Relaxed structures: R-3m KLaO2(0001) on C2/m MgV2O6(001)

8 cells of KLaO2(0001) on 6 of MgV2O6(001), with [5-1-40] along [1-50]; the film is strained by +1.3% and −0.1% in the plane and −0.4% along its normal. The learned potential PET-MAD placed the film on the substrate, for up to three pairs of terminations. DFT then relaxed up to 6 Å on each side of the interface, with the rest of the substrate held and the rest of the film rigid, and the same atoms of each slab alone.

The interface (24 K, 24 La, 18 Mg, 156 O and 36 V atoms), relaxed in r2SCAN+rVV10:
258
Lattice="8.672 4.6212 0 -3.4688 9.2424 0 0 0 51.2" pbc="T T F"
O 1.735 1.05 6.542
O 0.001 5.671 6.542
O 3.47 5.671 6.542
O 6.939 5.671 6.542
O 1.735 10.292 6.542
O 5.204 10.292 6.542
V 0.003 1.285 7.189
V -1.731 5.907 7.189
V 1.738 5.907 7.189
V 5.206 5.907 7.189
V 0.003 10.528 7.189
V 3.472 10.528 7.189
O 0.004 2.837 7.666
O 3.473 2.837 7.666
O -1.73 7.458 7.666
O 1.739 7.458 7.666
O 5.208 7.458 7.666
O 3.473 12.08 7.666
O 0.003 0.369 8.588
O -1.731 4.99 8.588
O 1.738 4.99 8.588
O 5.206 4.99 8.588
O 0.003 9.611 8.588
O 3.472 9.611 8.588
Mg -0.003 3.938 9.351
Mg 3.466 3.938 9.351
Mg 6.934 3.938 9.351
Mg -1.738 8.56 9.351
Mg 1.731 8.56 9.351
Mg 5.2 8.56 9.351
O 1.736 2.803 10.056
O 5.204 2.803 10.056
O 0.001 7.424 10.056
O 3.47 7.424 10.056
O 6.939 7.424 10.056
O 5.204 12.045 10.056
O 0.001 4.976 11.093
O 3.47 4.976 11.093
O 6.939 4.976 11.093
O -1.733 9.597 11.093
O 1.736 9.597 11.093
O 5.205 9.597 11.093
V 1.736 1.974 11.499
V 0.002 6.595 11.499
V 3.47 6.595 11.499
V 6.939 6.595 11.499
V 1.736 11.216 11.499
V 5.205 11.216 11.499
O 0 2.224 12.045
O 3.469 2.224 12.045
O -1.734 6.846 12.045
O 1.734 6.846 12.045
O 5.203 6.846 12.045
O 3.469 11.467 12.045
O 1.734 3.664 12.793
O 5.203 3.664 12.793
O 0 8.285 12.793
O 3.469 8.285 12.793
O 6.938 8.285 12.793
O 5.203 12.906 12.793
V 0 3.927 13.327
V 3.469 3.927 13.327
V 6.938 3.927 13.327
V -1.734 8.548 13.327
V 1.734 8.548 13.327
V 5.203 8.548 13.327
O 1.734 0.936 13.723
O 0 5.557 13.723
O 3.469 5.557 13.723
O 6.938 5.557 13.723
O 1.734 10.178 13.723
O 5.203 10.178 13.723
O 0 3.097 14.784
O 3.469 3.097 14.784
O -1.734 7.718 14.784
O 1.734 7.718 14.784
O 5.203 7.718 14.784
O 3.469 12.339 14.784
Mg 1.734 1.963 15.458
Mg 0 6.584 15.458
Mg 3.469 6.584 15.458
Mg 6.938 6.584 15.458
Mg 1.734 11.205 15.458
Mg 5.203 11.205 15.458
O 0 0.829 16.131
O -1.734 5.45 16.131
O 1.734 5.45 16.131
O 5.203 5.45 16.131
O 0 10.071 16.131
O 3.469 10.071 16.131
O 1.734 2.989 17.193
O 5.203 2.989 17.193
O 0 7.611 17.193
O 3.469 7.611 17.193
O 6.938 7.611 17.193
O 5.203 12.232 17.193
V -1.734 4.62 17.589
V 1.734 4.62 17.589
V 5.203 4.62 17.589
V -3.469 9.241 17.589
V 0 9.241 17.589
V 3.469 9.241 17.589
O 0 4.883 18.122
O 3.469 4.883 18.122
O 6.938 4.883 18.122
O -1.734 9.504 18.122
O 1.734 9.504 18.122
O 5.203 9.504 18.122
O 0 1.701 18.871
O -1.734 6.322 18.871
O 1.734 6.322 18.871
O 5.203 6.322 18.871
O 0 10.943 18.871
O 3.469 10.943 18.871
V 1.735 1.955 19.407
V -0.002 6.589 19.405
V 3.469 6.577 19.405
V 6.937 6.59 19.405
V 1.733 11.208 19.406
V 5.204 11.2 19.407
O 1.742 3.576 19.809
O 5.198 3.585 19.814
O -0.006 8.209 19.814
O 3.475 8.199 19.808
O 6.932 8.21 19.812
O 5.213 12.82 19.815
O 1.739 1.121 20.858
O 3.473 5.747 20.858
O -0.004 5.762 20.857
O 6.935 5.764 20.857
O 1.729 10.376 20.856
O 5.209 10.366 20.858
Mg 0.001 0.006 21.53
Mg -1.73 4.642 21.541
Mg 1.733 4.623 21.52
Mg 5.211 4.641 21.539
Mg 3.461 9.234 21.522
Mg 0.008 9.257 21.546
O -0.006 3.529 22.232
O 3.47 12.772 22.229
O 3.486 3.544 22.326
O 1.718 8.138 22.252
O 5.22 8.17 22.335
O -1.705 8.169 22.356
O 0.002 1.05 23.246
O 1.731 5.644 23.245
O 3.465 10.281 23.223
O -1.715 5.702 23.286
O 5.22 5.71 23.275
O 0.002 10.326 23.282
V 0.011 2.635 23.642
V 3.479 11.861 23.629
V 3.474 2.65 23.731
V 1.742 7.226 23.654
V 5.21 7.271 23.737
V -1.725 7.263 23.753
O 1.696 2.906 24.357
O 5.249 2.87 24.365
O 0.062 7.473 24.419
O 3.434 7.506 24.358
O 6.99 7.503 24.382
O 5.164 12.121 24.356
K 0.525 5.078 26.63
K 1.775 8.651 26.723
K 7.903 6.158 26.757
K 3.129 12.033 26.848
O 0.912 2.946 28.374
O 2.206 6.424 28.35
O 3.502 9.896 28.402
O 4.814 13.353 28.429
O -1.257 5.761 28.534
O 4.817 3.447 28.598
O 6.117 6.891 28.555
O 0.042 9.247 28.58
La 4.019 7.709 29.444
La 1.424 0.783 29.492
La 2.717 4.247 29.455
La 5.332 11.175 29.486
La -0.983 3.678 29.689
La 0.319 7.136 29.69
La 6.382 4.838 29.761
La 1.614 10.606 29.76
O 5.605 9.085 30.747
O 2.995 2.168 30.777
O 0.733 5 30.84
O 4.289 5.635 30.758
O -1.76 7.927 30.766
O -0.567 1.548 30.871
O 2.038 8.453 30.855
O 3.341 11.931 30.885
K 1.042 2.903 32.672
K 4.728 3.481 32.672
K -1.342 5.791 32.672
K 2.343 6.369 32.672
K 6.029 6.947 32.672
K -0.041 9.257 32.672
K 3.644 9.835 32.672
K 4.945 13.301 32.672
O 1.403 0.785 34.556
O -0.982 3.673 34.556
O 2.703 4.251 34.556
O 6.389 4.829 34.556
O 0.319 7.139 34.556
O 4.004 7.717 34.556
O 1.619 10.605 34.556
O 5.305 11.183 34.556
La 3.066 2.133 35.743
La 0.681 5.021 35.743
La 4.367 5.599 35.743
La 8.052 6.176 35.743
La -1.704 7.909 35.743
La 1.982 8.487 35.743
La 5.668 9.065 35.743
La 3.283 11.953 35.743
O 1.043 2.903 36.93
O 4.729 3.481 36.93
O -1.341 5.791 36.93
O 2.344 6.369 36.93
O 6.03 6.946 36.93
O -0.041 9.257 36.93
O 3.645 9.835 36.93
O 4.946 13.301 36.93
K 1.404 0.785 38.814
K -0.981 3.673 38.814
K 2.705 4.251 38.814
K 6.39 4.828 38.814
K 0.32 7.139 38.814
K 4.005 7.717 38.814
K 1.621 10.605 38.814
K 5.306 11.183 38.814
O 0.627 5.04 40.64
O 7.998 6.195 40.64
O 1.927 8.506 40.64
O 3.228 11.972 40.64
O 3.122 2.109 40.713
O 4.423 5.575 40.713
O -1.647 7.886 40.713
O 5.724 9.041 40.713
La 1.048 2.899 41.766
La 2.349 6.365 41.766
La 3.65 9.831 41.766
La 4.95 13.297 41.766
La 4.707 3.487 41.999
La -1.364 5.798 41.999
La 6.008 6.953 41.999
La -0.063 9.264 41.999
O 1.334 0.812 42.941
O 2.635 4.277 42.941
O 3.936 7.743 42.941
O 5.237 11.209 42.941
O -0.866 3.629 43.128
O 6.505 4.784 43.128
O 0.435 7.095 43.128
O 1.735 10.561 43.128
K -0.453 1.493 44.685
K 0.848 4.959 44.685
K 2.149 8.425 44.685
K 3.45 11.891 44.685

The strained slab of R-3m KLaO2(0001) alone (24 K, 24 La and 48 O atoms), relaxed in r2SCAN+rVV10:
96
Lattice="8.672 4.6212 0 -3.4688 9.2424 0 0 0 32" pbc="T T F"
K 0.515 5.082 7.093
K 7.886 6.239 7.093
K 1.816 8.548 7.093
K 3.115 12.014 7.093
O 0.909 2.954 8.579
O 2.209 6.42 8.579
O 3.51 9.886 8.579
O 4.811 13.352 8.578
O 4.819 3.443 8.8
O -1.251 5.754 8.8
O 6.12 6.909 8.8
O 0.049 9.22 8.8
La 1.435 0.772 9.732
La 2.736 4.238 9.733
La 4.037 7.704 9.732
La 5.338 11.17 9.732
La -0.979 3.672 9.994
La 6.392 4.827 9.994
La 0.322 7.138 9.994
La 1.622 10.604 9.994
O 3.006 2.156 11.006
O 4.307 5.622 11.006
O -1.764 7.933 11.005
O 5.607 9.088 11.006
O -0.54 1.525 11.095
O 0.761 4.991 11.096
O 2.061 8.457 11.096
O 3.363 11.923 11.095
K 1.053 2.898 12.931
K 4.738 3.476 12.931
K -1.332 5.787 12.931
K 2.354 6.364 12.931
K 6.039 6.942 12.931
K -0.031 9.253 12.931
K 3.654 9.83 12.931
K 4.955 13.296 12.931
O 1.413 0.781 14.816
O -0.972 3.669 14.816
O 2.714 4.246 14.816
O 6.399 4.824 14.816
O 0.329 7.135 14.816
O 4.015 7.712 14.816
O 1.63 10.601 14.816
O 5.315 11.178 14.816
La 3.076 2.128 16.003
La 0.692 5.016 16.003
La 4.377 5.594 16.003
La 8.063 6.172 16.003
La -1.693 7.905 16.003
La 1.992 8.482 16.003
La 5.678 9.06 16.003
La 3.293 11.948 16.003
O 1.054 2.898 17.189
O 4.739 3.476 17.189
O -1.331 5.787 17.189
O 2.354 6.364 17.189
O 6.04 6.942 17.189
O -0.03 9.252 17.189
O 3.655 9.83 17.189
O 4.956 13.296 17.189
K 1.414 0.78 19.074
K -0.971 3.669 19.074
K 2.715 4.246 19.074
K 6.401 4.824 19.074
K 0.33 7.134 19.074
K 4.016 7.712 19.074
K 1.631 10.6 19.074
K 5.317 11.178 19.074
O 0.637 5.035 20.899
O 8.008 6.19 20.899
O 1.938 8.501 20.899
O 3.238 11.967 20.899
O 3.133 2.104 20.973
O 4.433 5.57 20.973
O -1.637 7.881 20.973
O 5.734 9.036 20.973
La 1.058 2.895 22.026
La 2.359 6.361 22.026
La 3.66 9.826 22.026
La 4.961 13.292 22.026
La 4.717 3.483 22.259
La -1.353 5.793 22.259
La 6.018 6.949 22.259
La -0.052 9.259 22.259
O 1.344 0.807 23.2
O 2.645 4.273 23.2
O 3.946 7.739 23.2
O 5.247 11.205 23.2
O -0.856 3.624 23.387
O 6.515 4.78 23.387
O 0.445 7.09 23.387
O 1.746 10.556 23.387
K -0.442 1.488 24.945
K 0.858 4.954 24.945
K 2.159 8.42 24.945
K 3.46 11.886 24.945
